Relaxed point defects in Ti3La2Bi2O12 (Pc)

Each is one defect in a periodic cell, named by the atoms that it adds and removes. Nearby atoms may have rearranged, and its site needn't be the most stable one. Unless it was free, the lattice is the bulk crystal's, which may come from another functional.

One O vacancy (Bi16La16O95Ti24), relaxed in r2SCAN:
151
Lattice="0 -10.8208 0 -1.7374 5.4104 10.6617 -16.87 10.8208 -0.0405" pbc="T T T"
Ti -0.004 -6.773 0.004
Ti -16.866 9.459 -0.035
La -14.715 1.328 0.339
O -14.995 4.207 0.29
O -14.978 9.655 0.3
La -14.734 6.714 0.355
Ti -12.681 -1.375 0.634
O -3.888 -5.432 0.743
Bi -9.978 -3.811 0.66
O -4.114 -2.735 0.657
O -3.899 -0.023 0.735
O -4.085 2.676 0.673
Ti -12.629 4.036 0.663
O -10.931 -1.674 0.831
Bi -9.85 1.511 0.793
O -10.893 3.857 0.937
O -0.32 -5.109 1.005
O -0.321 0.299 1.007
Bi -7.224 4.153 1.034
Bi -7.363 -1.222 1.218
O -17.045 3.01 1.619
O -17.013 8.414 1.621
O -6.385 -4.321 1.673
O -6.384 1.121 1.696
O -13.357 2.673 1.898
O -13.378 8.079 1.897
Ti -4.645 -4.068 1.954
O -13.142 -0.054 1.977
Ti -4.648 1.325 1.959
O -13.172 5.363 1.978
La -2.582 -6.797 2.305
La -2.584 -1.381 2.296
O -2.334 -3.883 2.398
O -8.852 -2.719 2.392
O -2.329 1.508 2.407
O -8.797 2.691 2.412
O -8.844 -0.017 2.455
Ti -0.436 -4.067 2.673
Ti -0.434 1.342 2.667
O -15.403 1.174 2.88
O -15.414 6.573 2.905
La -15.143 4.063 3
La -15.143 9.481 2.998
O -4.58 -2.686 3.314
Ti -13.073 1.347 3.32
O -4.572 2.719 3.322
Bi -10.106 4.217 3.348
Ti -13.069 6.757 3.324
O -4.359 -5.402 3.399
O -4.355 0.006 3.397
Bi -10.262 -1.431 3.494
O -0.717 -5.732 3.673
O -0.698 -0.323 3.678
O -11.364 1.483 3.711
Bi -7.825 6.489 3.662
O -11.345 6.943 3.663
Bi -7.782 1.324 3.858
O -17.419 2.387 4.287
O -17.426 7.794 4.293
O -6.833 -1.066 4.411
O -6.833 4.252 4.424
Ti -5.107 -1.343 4.62
O -13.658 0.017 4.637
O -13.83 2.704 4.569
Ti -5.087 4.062 4.621
O -13.635 5.43 4.638
O -13.819 8.12 4.563
O -2.756 -6.948 5.012
La -3.033 -4.033 4.953
O -2.756 -1.54 5.012
La -3.025 1.369 4.953
O -9.291 -2.62 5.103
O -9.283 0.071 5.094
O -9.254 2.8 5.068
O -9.287 5.477 5.223
Ti -0.868 -6.769 5.329
Ti -0.868 -1.363 5.333
O -15.851 4.228 5.607
O -15.852 9.626 5.628
La -15.577 6.732 5.668
La -15.59 12.135 5.666
O -4.995 -2.723 5.997
Bi -10.765 1.553 5.997
O -4.969 2.678 5.994
Ti -13.523 4.04 5.984
Ti -13.513 9.451 5.986
O -4.772 -0.016 6.07
O -4.777 5.39 6.07
Bi -10.725 6.902 6.129
O -1.183 -5.111 6.339
O -1.19 0.3 6.333
O -11.8 3.819 6.325
O -11.786 9.257 6.306
Bi -8.206 -1.229 6.484
Bi -8.202 4.167 6.557
O -17.892 13.826 6.947
O -7.271 1.152 7.033
O -17.903 8.425 6.956
O -7.261 6.509 7.133
O -14.264 2.678 7.233
O -14.242 8.09 7.231
Ti -5.518 -4.078 7.287
Ti -5.533 1.34 7.281
O -14.043 5.369 7.309
O -14.021 10.782 7.32
La -3.453 -1.378 7.616
La -3.45 4.024 7.623
O -3.203 -3.883 7.714
O -3.192 1.515 7.738
O -9.703 -0.03 7.798
O -9.713 2.711 7.767
O -9.713 5.393 7.814
O -9.68 8.088 7.772
Ti -1.308 -4.061 7.994
Ti -18.17 12.161 7.956
O -16.285 6.597 8.232
O -16.267 11.97 8.211
La -16.039 4.085 8.319
La -16.022 9.471 8.33
O -5.434 2.723 8.65
Ti -14.004 12.175 8.649
O -5.436 -2.689 8.662
O -5.248 0.006 8.729
O -5.197 5.416 8.737
Ti -13.941 6.771 8.652
Bi -11.174 4.045 8.769
Bi -11.142 9.408 8.754
O -1.587 -5.726 9.008
O -1.575 -0.318 9.01
O -12.221 6.967 8.99
O -12.28 1.605 9.089
Bi -8.688 1.332 9.158
Bi -8.612 6.669 9.187
O -18.309 7.796 9.624
O -18.27 13.216 9.615
O -7.692 4.293 9.709
O -7.699 -1.189 9.832
O -14.77 2.709 9.883
Ti -5.957 4.067 9.946
O -14.689 8.126 9.897
Ti -5.907 -1.357 9.962
O -14.51 5.432 9.963
O -14.522 10.848 9.975
La -3.878 -4.045 10.285
O -3.641 -1.527 10.332
La -3.891 1.373 10.28
O -10.15 2.777 10.398
O -3.615 3.86 10.354
O -10.113 8.171 10.41
O -10.154 0.066 10.48
O -10.156 5.469 10.461
